Relaxed structures from a DFT study of one N2 molecule in organosilicate glass (SiCOH) with CH2 as a quarter of its bridges (modelled as Si32C16O48H32)

They can include metastable forms, forms that only their symmetry keeps from distorting, and reference structures, such as a clean host or a free molecule. Many lattices were held, and may come from another functional. Learned potentials proposed many of the starting structures, and made any amorphous part.

A cell of the film with one added N2 (16 C, 32 H, 2 N, 48 O and 32 Si atoms), relaxed in r2SCAN+rVV10:
130
Lattice="12.4767 0.0585 -0.1955 0.0595 11.8126 0.023 -0.1961 0.0232 11.8297" pbc="T T T"
Si 1.94 10.877 0.065
H 2.284 3.819 0.163
C 2.321 2.756 0.429
C 10.288 0.22 0.515
H 7.636 8.522 0.507
H 1.276 2.453 0.597
O 0.478 11.198 0.626
Si 6.7 6.255 0.688
H 10.148 1.275 0.789
H 9.393 11.533 0.751
H 8.88 7.344 0.911
H 7.428 3.906 0.965
H 2.453 5.876 1.021
O 5.167 6.731 1.107
C 7.851 7.654 1.147
O 2.942 10.698 1.32
O 5.337 11.759 1.273
Si 11.739 11.278 1.499
C 7.155 4.717 1.652
O 4.727 3.24 1.917
O 11.403 9.725 1.925
H 11.938 5.064 2.009
Si 3.212 2.663 2.051
C 2.505 6.236 2.056
H 1.938 7.178 2.083
Si 4.02 11.521 2.197
H 8.033 4.918 2.28
Si 4.273 6.619 2.476
O 3.308 1.129 2.607
Si 5.805 4.141 2.753
Si 7.844 8.242 2.904
C 12.213 0.44 2.967
H 0.808 0.594 3.047
H 11.707 1.414 2.962
C 12.331 4.956 3.029
O 2.359 3.544 3.117
O 9.252 8.965 3.245
O 6.633 9.295 3.182
H 12.112 3.923 3.342
Si 1.727 5.055 3.26
O 4.333 7.992 3.344
Si 10.86 9.059 3.306
O 4.97 5.418 3.354
O 11.534 7.607 3.531
O 4.403 10.651 3.487
Si 5.163 9.271 3.869
O 6.433 3.272 3.964
O 7.631 7.035 3.987
H 9.038 1.963 4.099
Si 11.448 6.108 4.192
O 9.852 5.728 4.347
O 11.269 10.032 4.522
H 9.775 3.454 4.657
O 2.148 5.63 4.725
Si 12.015 11.48 4.662
C 9.111 2.641 4.965
Si 8.533 6.299 5.127
Si 7.401 3.318 5.273
O 10.98 0.635 5.5
O 5.244 9.231 5.49
H 1.539 10.172 5.51
H 1.775 0.101 5.63
C 1.091 11.124 5.82
C 12.179 5.998 5.901
C 7.508 5.02 5.955
H 6.493 5.435 6.033
Si 9.862 1.52 6.239
Si 1.51 5.515 6.22
O 9.046 7.337 6.279
O 6.223 11.552 6.306
O 6.651 2.345 6.358
H 1.389 3.033 6.4
H 12.004 6.968 6.386
H 11.574 5.269 6.462
H 2.999 3.691 6.655
Si 6.027 9.99 6.679
O 8.618 0.6 6.762
C 1.938 3.833 6.915
O 7.489 9.329 6.87
Si 7.036 0.914 6.976
H 7.892 4.926 6.981
O 2.252 6.634 7.143
H 4.993 6.916 7.27
O 10.6 2.204 7.538
Si 8.44 8.197 7.517
O 11.633 10.455 7.593
Si 0.625 11.108 7.59
O 0.439 0.849 8.04
H 5.05 5.305 7.969
O 5.193 9.866 8.073
C 4.863 6.362 8.216
O 9.672 8.834 8.331
Si 11.862 1.926 8.538
O 7.561 7.26 8.511
O 1.662 10.282 8.532
O 6.714 0.966 8.567
Si 3.053 6.579 8.572
H -0.093 7.454 8.602
Si 1.725 3.673 8.746
N 9.985 5.239 8.776
Si 11.062 9.512 8.796
O 0.142 3.278 9.018
O 2.812 8.026 9.276
O 2.619 2.467 9.403
Si 6.196 6.932 9.38
C -0.109 8.209 9.399
C 2.226 5.257 9.604
Si 1.561 9.013 9.551
Si 5.719 9.836 9.614
O 7.257 10.413 9.63
O 9.01 0.561 9.745
Si 7.469 0.2 9.775
N 10.244 5.225 9.857
O 11.42 1.289 9.967
H 1.327 5.735 10.021
H 12.128 7.752 10.143
O 5.737 8.321 10.132
O 10.83 10.464 10.101
Si 10.378 0.167 10.525
H 2.875 5.023 10.458
H 7.568 5.312 10.579
O 4.886 10.798 10.624
H 5.881 4.873 10.661
C 6.564 5.734 10.728
O 2.106 0.313 10.907
Si 2.793 1.782 10.856
O 4.388 1.562 11.076
O 1.732 9.526 11.076
O 6.815 0.634 11.199
Si 5.263 0.284 11.507

A cell of the film with one added N2 (16 C, 32 H, 2 N, 48 O and 32 Si atoms), relaxed in r2SCAN+rVV10:
130
Lattice="12.4767 0.0585 -0.1955 0.0595 11.8126 0.023 -0.1961 0.0232 11.8297" pbc="T T T"
Si 1.97 10.926 0.004
H 2.284 3.839 0.164
C 2.342 2.775 0.425
C 10.323 0.266 0.456
H 7.698 8.52 0.46
H 1.305 2.451 0.599
Si 6.747 6.26 0.639
O 0.5 11.23 0.551
H 10.201 1.323 0.728
H 9.421 11.593 0.694
H 7.471 3.91 0.92
H 8.931 7.333 0.874
H 2.495 5.859 0.979
O 5.212 6.738 1.055
C 7.902 7.651 1.102
O 5.364 11.785 1.197
O 2.961 10.754 1.268
Si 11.768 11.307 1.431
C 7.201 4.724 1.605
O 11.425 9.753 1.847
O 4.763 3.269 1.861
Si 3.254 2.685 2.033
H 11.992 5.036 1.986
C 2.549 6.235 2.007
H 1.982 7.177 2.021
Si 4.062 11.549 2.142
H 8.078 4.924 2.234
Si 4.315 6.628 2.421
O 3.369 1.153 2.586
Si 5.847 4.156 2.702
C 12.267 0.446 2.903
H 11.786 1.433 2.908
Si 7.886 8.25 2.854
H 0.867 0.574 2.98
C 12.385 4.962 3.008
O 2.421 3.564 3.115
O 6.665 9.293 3.117
Si 1.779 5.074 3.233
O 9.28 9.003 3.184
Si 10.888 9.079 3.226
O 5.022 5.439 3.308
O 4.359 8.007 3.281
H 12.174 3.936 3.351
O 11.544 7.614 3.421
O 4.449 10.662 3.42
Si 5.198 9.279 3.806
O 6.467 3.274 3.906
H 9.073 1.95 4.026
O 7.694 7.052 3.951
Si 11.489 6.137 4.136
O 9.904 5.72 4.303
O 11.312 10.034 4.451
H 9.815 3.449 4.562
Si 12.06 11.481 4.593
O 2.196 5.679 4.687
C 9.154 2.639 4.884
Si 8.585 6.292 5.082
Si 7.446 3.311 5.204
O 11.036 0.65 5.427
O 5.286 9.23 5.426
H 1.81 0.087 5.534
H 1.561 10.159 5.482
C 12.229 6.132 5.844
C 1.123 11.126 5.76
C 7.549 5.011 5.896
H 6.534 5.425 5.969
Si 9.918 1.534 6.164
Si 1.545 5.597 6.179
H 12.116 7.153 6.235
O 6.325 11.523 6.221
O 6.708 2.324 6.282
O 9.116 7.301 6.252
H 1.409 3.114 6.374
H 11.604 5.492 6.483
H 3.007 3.785 6.645
Si 6.098 9.969 6.608
O 8.692 0.599 6.699
N 3.683 1.187 6.665
O 7.551 9.293 6.789
Si 7.11 0.898 6.9
C 1.942 3.92 6.897
H 7.925 4.913 6.925
O 2.313 6.706 7.094
H 5.042 6.923 7.229
O 10.643 2.236 7.458
Si 8.504 8.185 7.471
Si 0.661 11.163 7.532
O 11.667 10.52 7.554
N 3.806 0.741 7.677
H 5.076 5.321 7.948
O 0.491 0.913 7.965
O 5.27 9.857 8.006
C 4.907 6.383 8.182
O 9.729 8.854 8.268
O 6.764 0.961 8.484
Si 11.896 1.971 8.472
Si 3.098 6.641 8.53
O 7.621 7.265 8.477
H -0.039 7.509 8.532
O 1.702 10.344 8.476
Si 1.715 3.767 8.727
Si 11.106 9.552 8.743
O 0.138 3.338 8.977
O 2.88 8.101 9.215
Si 6.249 6.949 9.34
C -0.051 8.259 9.333
O 2.614 2.582 9.41
Si 1.615 9.071 9.489
C 2.219 5.356 9.57
Si 5.771 9.852 9.556
O 7.308 10.431 9.585
Si 7.508 0.222 9.715
O 9.045 0.598 9.689
O 11.462 1.307 9.891
H 1.323 5.867 9.952
H 12.188 7.796 10.074
O 5.794 8.341 10.089
O 10.852 10.489 10.054
H 2.837 5.122 10.447
Si 10.414 0.199 10.466
H 7.624 5.33 10.527
O 4.923 10.827 10.544
H 5.938 4.88 10.607
C 6.617 5.744 10.681
O 2.128 0.364 10.845
Si 2.811 1.835 10.826
O 4.408 1.598 11.012
O 1.781 9.574 11.017
O 6.836 0.676 11.123
Si 5.286 0.316 11.43

A cell of the film with one added N2 (16 C, 32 H, 2 N, 48 O and 32 Si atoms), relaxed in r2SCAN+rVV10:
130
Lattice="12.0024 0.1335 0.069 0.1336 11.9619 -0.0575 0.0689 -0.0571 11.9627" pbc="T T T"
H 1.139 5.507 0.101
Si 3.2 9.64 0.084
H 7.183 0.164 0.153
H 4.365 7.588 0.392
C 4.734 8.629 0.351
O 10.42 10.003 0.444
O 5.248 2.765 0.624
C 8.252 11.789 0.557
H 8.769 0.71 0.7
N 1.838 1.751 1.072
O 6.349 5.013 1.459
Si 10.421 6.492 1.525
O 7.118 7.536 1.46
O 2.36 9.823 1.473
H 9.099 4.462 1.723
Si 5.942 8.656 1.751
N 2.46 1.322 1.888
Si 5.698 3.598 1.917
O 11.885 5.987 2.034
Si 10.456 9.577 1.998
O 10.237 7.986 2.13
O 6.648 10.081 2.068
C 9.077 5.447 2.206
Si 7.353 6.083 2.176
Si 7.908 11.111 2.233
O 11.892 10.011 2.583
O 6.802 2.735 2.707
Si 1.416 9.382 2.721
O 2.306 5.346 2.796
O 9.236 10.32 2.771
O 4.432 3.838 2.877
O 1.405 7.783 2.963
Si 0.974 6.224 3.115
O 5.161 8.167 3.107
H 9.292 5.288 3.273
O 7.431 0.272 3.402
O 6.863 6.258 3.737
H 4.212 11.781 3.692
Si 3.472 4.766 3.779
Si 7.17 1.782 3.965
O 1.939 10.127 4.044
H 9.174 3.12 4.059
Si 5.535 7.049 4.231
H 5.292 10.501 4.205
O 4.314 6.013 4.407
H 11.442 5.148 4.558
C 4.536 11.205 4.572
H 2.224 2.935 4.734
C 8.621 2.534 4.805
C 0.253 5.705 4.758
O 5.889 1.656 4.966
H 9.298 1.716 5.093
C 2.682 3.846 5.147
Si 3.055 10.288 5.191
H 11.786 6.692 5.335
O 5.843 7.765 5.652
O 3.446 8.804 5.737
Si 5.166 0.459 5.783
H 3.425 3.514 5.884
Si 1.35 4.826 5.984
H 9.639 5.631 6.015
H 7.905 5.891 6.171
Si 8.492 3.475 6.441
O 2.387 11.11 6.431
C 8.749 5.315 6.575
O 3.997 1.119 6.721
Si 4.692 8.318 6.656
O 6.386 11.743 6.75
O 1.985 5.984 6.923
H 11.064 0.279 7.007
O 0.504 3.809 6.953
H 6.104 3.611 7.146
O 9.789 2.876 7.251
H 9.507 11.863 7.284
Si 2.708 0.4 7.407
O 1.468 1.414 7.434
H 6.765 1.988 7.379
C 6.994 3.055 7.468
O 4.227 7.134 7.633
O 5.181 9.559 7.551
C 10.326 0.19 7.815
O 7.739 9.913 8.042
Si 6.312 10.647 7.956
Si 0.866 2.744 8.123
Si 2.736 6.745 8.116
H 11.337 6.248 8.237
Si 8.952 5.858 8.373
O 8.397 7.392 8.428
H 1.199 10.565 8.441
Si 10.096 1.905 8.516
O 1.895 8.068 8.501
O 10.2 9.357 8.537
O 3.213 11.839 8.834
H 10.936 4.689 8.898
Si 8.68 8.901 8.902
C 10.71 5.758 9.002
Si 10.849 10.812 8.967
O 11.561 2.459 9.055
O 1.995 3.355 9.096
Si 7.402 3.403 9.236
O 7.998 4.928 9.334
C 0.603 10.376 9.341
O 2.916 5.817 9.408
C 5.923 11.387 9.604
H 6.43 0.313 9.762
C 8.746 2.21 9.791
Si 1.197 8.702 9.837
H 8.315 1.243 10.073
O 6.045 3.3 10.149
H 0.907 11.129 10.077
Si 4.22 11.909 10.109
Si 2.341 4.519 10.182
O 10.017 11.341 10.286
O 12.073 7.801 10.439
H 6.297 10.679 10.353
O 4.146 1.488 10.632
Si 11.497 6.283 10.609
H 9.216 2.596 10.708
C 8.386 9.07 10.726
H 7.314 9.038 10.937
O 2.327 8.779 11.006
Si 4.787 2.895 11.072
O 3.597 3.989 11.073
C 0.847 4.982 11.137
H 8.797 8.168 11.201
H 5.356 8.607 11.363
O 3.641 11.02 11.352
H 0.351 4.055 11.464
Si 9.274 10.524 11.473
O 10.432 6.375 11.867

A cell of the film with one added N2 (16 C, 32 H, 2 N, 48 O and 32 Si atoms), relaxed in r2SCAN+rVV10:
130
Lattice="12.0024 0.1335 0.069 0.1336 11.9619 -0.0575 0.0689 -0.0571 11.9627" pbc="T T T"
H 7.183 0.169 0.13
H 1.128 5.478 0.11
Si 3.212 9.633 0.081
H 4.38 7.586 0.402
C 4.748 8.627 0.355
O 10.453 10.043 0.421
C 8.253 11.805 0.54
O 5.269 2.779 0.612
H 8.762 0.731 0.681
O 6.356 5.024 1.47
Si 10.423 6.507 1.518
O 7.13 7.543 1.47
O 2.373 9.807 1.471
H 9.116 4.474 1.748
Si 5.955 8.663 1.757
Si 5.703 3.605 1.913
O 11.89 6.017 2.027
Si 10.478 9.6 1.97
O 10.232 8.012 2.092
O 6.666 10.088 2.064
C 9.089 5.463 2.221
Si 7.363 6.091 2.186
Si 7.918 11.127 2.218
O 11.909 10.013 2.578
O 6.803 2.741 2.707
Si 1.431 9.382 2.724
O 9.263 10.354 2.738
O 2.305 5.35 2.788
O 4.428 3.834 2.863
O 1.416 7.788 2.987
Si 0.977 6.23 3.118
O 5.179 8.181 3.119
H 9.31 5.319 3.288
O 7.444 0.281 3.393
O 6.876 6.268 3.748
H 4.255 11.76 3.688
Si 3.472 4.764 3.766
Si 7.18 1.788 3.961
H 9.171 3.139 4.044
O 1.958 10.141 4.039
Si 5.538 7.049 4.234
H 5.32 10.484 4.235
O 4.318 6.01 4.39
H 11.456 5.122 4.542
C 4.561 11.195 4.581
H 2.226 2.936 4.728
C 8.631 2.546 4.793
C 0.253 5.693 4.751
O 5.903 1.653 4.968
H 9.318 1.734 5.072
C 2.687 3.846 5.139
N 8.629 8.995 5.244
Si 3.069 10.288 5.193
H 11.766 6.67 5.326
N 9.573 8.431 5.408
O 5.836 7.744 5.666
O 3.449 8.802 5.737
Si 5.186 0.456 5.79
H 3.432 3.515 5.874
Si 1.356 4.827 5.978
H 9.656 5.633 6.018
H 7.92 5.893 6.166
Si 8.503 3.479 6.433
O 2.401 11.11 6.432
C 8.763 5.318 6.574
O 4.015 1.115 6.727
Si 4.691 8.318 6.663
O 6.409 11.746 6.759
O 1.995 5.989 6.908
H 11.075 0.271 6.989
O 0.513 3.812 6.954
H 6.115 3.623 7.133
O 9.799 2.872 7.238
H 9.517 11.855 7.265
Si 2.72 0.402 7.407
O 1.481 1.417 7.422
H 6.769 1.996 7.364
C 7.002 3.062 7.455
O 5.19 9.567 7.543
O 4.22 7.151 7.655
C 10.336 0.183 7.796
Si 6.32 10.649 7.964
Si 0.873 2.741 8.117
Si 2.724 6.751 8.114
O 7.744 9.913 8.07
H 11.339 6.277 8.235
Si 8.961 5.858 8.373
O 8.398 7.39 8.438
Si 10.102 1.899 8.502
O 1.871 8.066 8.496
O 10.206 9.35 8.541
H 1.216 10.579 8.475
O 3.214 11.844 8.837
H 10.958 4.703 8.873
Si 8.687 8.896 8.921
O 11.567 2.45 9.045
C 10.721 5.768 8.995
Si 10.853 10.81 8.957
O 1.999 3.346 9.098
Si 7.408 3.401 9.225
O 8.011 4.923 9.333
O 2.895 5.819 9.405
C 0.601 10.376 9.358
C 5.924 11.388 9.609
H 6.433 0.312 9.77
C 8.748 2.2 9.774
Si 1.196 8.699 9.844
H 8.313 1.234 10.047
O 6.048 3.295 10.132
H 0.886 11.122 10.11
Si 4.221 11.912 10.113
Si 2.341 4.515 10.18
O 10.006 11.353 10.261
H 6.294 10.677 10.357
O 12.08 7.797 10.462
O 4.147 1.489 10.638
Si 11.502 6.277 10.611
H 9.217 2.577 10.694
C 8.403 9.07 10.743
O 2.344 8.773 10.997
H 7.332 9.037 10.958
Si 4.794 2.898 11.066
O 3.606 3.995 11.063
C 0.843 4.966 11.138
H 8.821 8.174 11.225
H 0.339 4.037 11.447
H 5.374 8.598 11.369
O 3.648 11.016 11.353
Si 9.285 10.541 11.464
O 10.427 6.362 11.861

A cell of the film with one added N2 (16 C, 32 H, 2 N, 48 O and 32 Si atoms), relaxed in r2SCAN+rVV10:
130
Lattice="12.0024 0.1335 0.069 0.1336 11.9619 -0.0575 0.0689 -0.0571 11.9627" pbc="T T T"
H 1.137 5.499 0.088
Si 3.21 9.627 0.073
H 7.181 0.184 0.174
C 4.748 8.623 0.346
H 4.38 7.581 0.393
O 10.42 10.021 0.444
O 5.248 2.776 0.618
C 8.252 11.809 0.574
H 8.768 0.729 0.72
O 6.37 5.01 1.462
Si 10.428 6.497 1.51
O 7.13 7.535 1.461
O 2.362 9.778 1.461
H 9.117 4.46 1.746
Si 5.954 8.655 1.749
Si 5.706 3.598 1.914
O 11.902 6.005 2.004
Si 10.46 9.581 1.994
O 10.237 7.99 2.109
O 6.659 10.081 2.069
C 9.095 5.452 2.212
Si 7.368 6.084 2.18
Si 7.914 11.115 2.245
O 11.899 10.007 2.576
O 6.802 2.719 2.699
Si 1.42 9.37 2.72
O 2.321 5.354 2.792
O 9.246 10.325 2.776
O 4.445 3.843 2.878
O 1.391 7.779 3.012
Si 0.974 6.211 3.11
O 5.172 8.167 3.104
H 9.317 5.315 3.28
O 7.436 0.268 3.424
O 6.874 6.26 3.739
H 4.217 11.798 3.687
Si 3.483 4.771 3.777
Si 7.173 1.784 3.969
O 1.952 10.143 4.025
H 9.157 3.148 4.052
Si 5.546 7.052 4.23
H 5.296 10.518 4.196
O 4.324 6.016 4.408
H 11.501 4.996 4.475
C 4.539 11.218 4.566
H 2.257 2.925 4.738
C 0.237 5.618 4.718
C 8.621 2.552 4.801
O 5.892 1.665 4.973
H 9.313 1.743 5.079
C 2.701 3.845 5.147
Si 3.06 10.295 5.181
H 11.673 6.549 5.282
N 10.743 8.898 5.378
O 5.851 7.768 5.652
O 3.454 8.81 5.718
Si 5.167 0.466 5.786
H 3.449 3.528 5.886
Si 1.349 4.808 5.97
H 9.631 5.646 6.015
N 11.509 9.467 5.951
H 7.897 5.898 6.175
Si 8.491 3.485 6.442
O 2.395 11.107 6.427
C 8.744 5.327 6.579
Si 4.691 8.321 6.647
O 3.997 1.12 6.727
O 6.384 11.741 6.75
O 1.956 6.002 6.884
H 11.058 0.276 7.016
O 0.513 3.798 6.956
H 6.102 3.617 7.144
O 9.786 2.88 7.251
H 9.499 11.861 7.287
Si 2.708 0.394 7.409
O 1.461 1.399 7.434
H 6.766 1.995 7.376
C 6.993 3.063 7.466
O 4.209 7.134 7.611
O 5.178 9.557 7.553
C 10.317 0.191 7.821
Si 6.306 10.648 7.959
Si 0.865 2.731 8.124
Si 2.713 6.747 8.085
O 7.734 9.915 8.051
H 11.326 6.285 8.224
Si 8.949 5.867 8.377
H 1.181 10.565 8.43
Si 10.089 1.908 8.517
O 8.388 7.398 8.452
O 1.875 8.067 8.48
O 10.188 9.36 8.581
O 3.211 11.835 8.837
H 10.952 4.711 8.862
Si 8.664 8.908 8.928
C 10.713 5.775 8.987
Si 10.842 10.82 8.983
O 11.556 2.456 9.055
O 1.997 3.332 9.1
Si 7.399 3.407 9.235
O 8 4.93 9.338
C 0.6 10.379 9.34
O 2.893 5.806 9.368
C 5.92 11.396 9.603
H 6.422 0.327 9.749
C 8.74 2.215 9.791
Si 1.199 8.703 9.827
H 8.31 1.248 10.074
O 6.04 3.3 10.143
H 0.919 11.132 10.071
Si 4.216 11.912 10.114
Si 2.338 4.515 10.165
O 10.012 11.363 10.297
O 12.082 7.803 10.446
H 6.302 10.698 10.357
O 4.136 1.492 10.636
Si 11.499 6.286 10.599
H 9.21 2.601 10.708
C 8.368 9.092 10.748
O 2.35 8.775 10.977
H 7.297 9.071 10.966
Si 4.782 2.9 11.069
O 3.599 4.002 11.058
C 0.845 4.978 11.123
H 8.776 8.191 11.228
H 0.344 4.052 11.446
H 5.37 8.595 11.359
O 3.647 11.017 11.357
Si 9.269 10.546 11.484
O 10.428 6.371 11.853

A cell of the film with one added N2 (16 C, 32 H, 2 N, 48 O and 32 Si atoms), relaxed in r2SCAN+rVV10:
130
Lattice="12.0024 0.1335 0.069 0.1336 11.9619 -0.0575 0.0689 -0.0571 11.9627" pbc="T T T"
H 1.137 5.492 0.089
Si 3.205 9.638 0.084
H 7.188 0.17 0.156
C 4.741 8.626 0.343
H 4.371 7.585 0.388
O 10.413 9.989 0.438
O 5.244 2.774 0.625
C 8.257 11.791 0.557
H 8.779 0.708 0.697
O 6.354 5.016 1.466
Si 10.431 6.49 1.519
O 7.128 7.535 1.451
O 2.378 9.825 1.48
H 9.106 4.459 1.711
Si 5.952 8.654 1.74
Si 5.7 3.6 1.919
O 11.899 5.99 2.02
Si 10.459 9.571 1.993
O 10.243 7.981 2.133
O 6.657 10.08 2.06
C 9.088 5.442 2.198
Si 7.365 6.085 2.172
Si 7.914 11.11 2.232
O 11.898 10.011 2.568
O 6.806 2.731 2.701
Si 1.42 9.381 2.716
O 2.321 5.353 2.799
O 9.244 10.32 2.769
O 4.441 3.838 2.888
O 1.409 7.784 2.963
Si 0.981 6.223 3.108
O 5.173 8.17 3.097
H 9.302 5.278 3.264
O 7.433 0.269 3.402
O 6.883 6.271 3.735
H 4.201 11.789 3.683
N 0.361 1.36 3.768
Si 3.485 4.775 3.784
Si 7.169 1.78 3.961
O 1.929 10.131 4.044
H 9.201 3.084 4.072
Si 5.552 7.058 4.225
H 5.282 10.507 4.185
O 4.332 6.022 4.403
N 11.703 0.882 4.49
H 11.451 5.13 4.536
C 4.528 11.208 4.56
C 0.251 5.697 4.744
C 8.616 2.522 4.812
H 2.271 2.942 4.772
O 5.886 1.654 4.96
H 9.265 1.689 5.123
C 2.705 3.871 5.168
Si 3.053 10.287 5.185
H 11.768 6.679 5.316
O 5.855 7.779 5.645
O 3.449 8.804 5.724
Si 5.163 0.457 5.775
H 3.452 3.574 5.915
Si 1.347 4.835 5.981
H 9.633 5.626 6.01
H 7.899 5.884 6.168
Si 8.489 3.47 6.442
O 2.388 11.108 6.428
C 8.743 5.311 6.572
Si 4.693 8.316 6.646
O 3.997 1.117 6.715
O 6.38 11.73 6.737
O 0.499 3.806 6.936
O 1.95 6.003 6.928
H 11.058 0.271 7.01
H 6.102 3.597 7.148
O 9.79 2.873 7.249
H 9.504 11.861 7.289
Si 2.706 0.401 7.402
O 1.465 1.415 7.415
H 6.77 1.977 7.381
C 6.994 3.045 7.471
O 4.225 7.121 7.606
O 5.172 9.552 7.555
C 10.323 0.188 7.82
O 7.733 9.907 8.036
Si 6.306 10.642 7.95
Si 0.866 2.744 8.108
Si 2.733 6.753 8.108
H 11.332 6.24 8.228
Si 8.948 5.854 8.369
O 8.395 7.388 8.426
H 1.197 10.571 8.448
Si 10.098 1.904 8.515
O 1.92 8.089 8.504
O 10.196 9.356 8.539
O 3.206 11.848 8.832
H 10.931 4.683 8.892
Si 8.675 8.899 8.9
O 11.566 2.457 9.048
C 10.706 5.752 8.995
Si 10.846 10.81 8.97
O 2 3.358 9.075
Si 7.402 3.398 9.238
O 7.993 4.925 9.332
C 0.601 10.377 9.345
O 2.915 5.822 9.398
C 5.921 11.395 9.592
H 6.422 0.328 9.736
C 8.752 2.212 9.793
Si 1.202 8.704 9.837
H 8.326 1.245 10.081
H 0.9 11.13 10.084
Si 4.218 11.912 10.104
O 6.047 3.292 10.151
Si 2.344 4.519 10.165
H 6.304 10.699 10.348
O 10.014 11.338 10.288
O 12.08 7.793 10.419
O 4.142 1.486 10.637
Si 11.499 6.279 10.599
H 9.223 2.604 10.707
C 8.375 9.071 10.722
H 7.302 9.047 10.927
O 2.319 8.775 11.02
Si 4.785 2.894 11.073
O 3.597 3.99 11.057
C 0.847 4.974 11.122
H 8.778 8.167 11.2
O 3.645 11.012 11.341
H 0.348 4.045 11.442
H 5.358 8.603 11.352
Si 9.269 10.52 11.472
O 10.439 6.378 11.861

A cell of the film with one added N2 (16 C, 32 H, 2 N, 48 O and 32 Si atoms), relaxed in r2SCAN+rVV10:
130
Lattice="12.0024 0.1335 0.069 0.1336 11.9619 -0.0575 0.0689 -0.0571 11.9627" pbc="T T T"
H 1.064 5.557 0.136
Si 3.129 9.694 0.115
H 7.109 0.215 0.187
H 4.293 7.643 0.426
C 4.663 8.683 0.385
O 10.348 10.058 0.48
C 8.179 11.842 0.591
H 8.695 0.764 0.734
O 5.178 2.817 0.655
N 1.658 1.816 1.154
O 6.276 5.067 1.491
O 7.046 7.589 1.493
O 2.284 9.875 1.502
Si 10.349 6.544 1.558
H 9.027 4.515 1.752
Si 5.871 8.709 1.785
N 2.368 1.388 1.895
Si 5.626 3.651 1.948
Si 10.384 9.629 2.033
O 11.812 6.038 2.067
O 6.577 10.134 2.104
C 9.005 5.498 2.237
Si 7.281 6.136 2.208
O 10.165 8.038 2.162
Si 7.836 11.164 2.268
O 11.819 10.063 2.62
O 6.73 2.79 2.741
O 2.234 5.399 2.828
Si 1.344 9.434 2.753
O 9.165 10.373 2.806
O 4.358 3.89 2.906
O 1.333 7.835 2.995
Si 0.901 6.276 3.148
O 5.09 8.22 3.141
H 9.219 5.338 3.303
O 7.36 0.328 3.435
H 4.139 11.842 3.727
Si 3.4 4.817 3.81
O 6.792 6.31 3.769
Si 7.099 1.837 3.998
H 9.102 3.177 4.091
O 1.871 10.181 4.074
H 5.221 10.561 4.234
Si 5.463 7.1 4.264
O 4.243 6.063 4.439
H 11.368 5.205 4.595
C 4.465 11.263 4.604
C 8.55 2.59 4.838
H 2.151 2.986 4.765
C 0.182 5.76 4.792
O 5.819 1.713 5.001
H 9.229 1.773 5.124
C 2.611 3.897 5.178
Si 2.986 10.344 5.223
H 11.719 6.748 5.371
O 5.772 7.815 5.685
Si 5.096 0.515 5.817
O 3.377 8.861 5.769
H 3.353 3.565 5.915
Si 1.279 4.878 6.016
H 9.571 5.686 6.048
H 7.837 5.946 6.203
Si 8.422 3.53 6.474
O 2.316 11.166 6.463
C 8.68 5.371 6.608
Si 4.622 8.373 6.689
O 3.927 1.174 6.756
O 6.315 11.799 6.785
H 10.994 0.334 7.042
O 0.432 3.86 6.985
O 1.918 6.032 6.957
H 6.034 3.668 7.179
O 9.718 2.93 7.284
H 9.437 11.918 7.319
Si 2.638 0.454 7.442
H 6.694 2.045 7.412
O 1.398 1.467 7.472
C 6.924 3.112 7.501
O 5.114 9.614 7.583
O 4.154 7.193 7.668
C 10.255 0.246 7.851
Si 6.242 10.702 7.99
Si 2.663 6.799 8.149
O 7.671 9.971 8.076
Si 0.795 2.799 8.157
H 11.265 6.316 8.27
Si 8.883 5.914 8.405
O 8.326 7.447 8.46
O 1.816 8.119 8.531
H 1.129 10.622 8.477
Si 10.025 1.961 8.551
O 10.131 9.412 8.572
H 10.873 4.752 8.922
Si 8.61 8.956 8.936
O 3.144 11.889 8.867
C 10.642 5.819 9.032
Si 10.779 10.868 9.002
O 11.49 2.515 9.089
O 1.925 3.412 9.129
Si 7.332 3.459 9.269
O 7.93 4.984 9.368
O 2.845 5.874 9.444
C 0.533 10.431 9.376
C 5.853 11.438 9.64
H 6.364 0.361 9.804
C 8.674 2.266 9.825
Si 1.126 8.756 9.869
H 8.244 1.299 10.107
H 0.837 11.183 10.114
Si 4.016 0.001 10.2
O 5.974 3.357 10.182
Si 2.271 4.575 10.215
O 9.946 11.395 10.321
H 6.222 10.725 10.386
O 12.004 7.857 10.479
Si 11.427 6.339 10.643
O 4.075 1.543 10.662
H 9.144 2.652 10.742
C 8.317 9.123 10.759
O 2.264 8.833 11.032
H 7.245 9.089 10.972
Si 4.717 2.95 11.104
O 3.525 4.043 11.106
C 0.775 5.036 11.17
H 8.731 8.221 11.233
H 5.286 8.66 11.398
O 3.571 11.077 11.387
H 0.276 4.108 11.491
Si 9.203 10.578 11.508
O 10.36 6.428 11.899
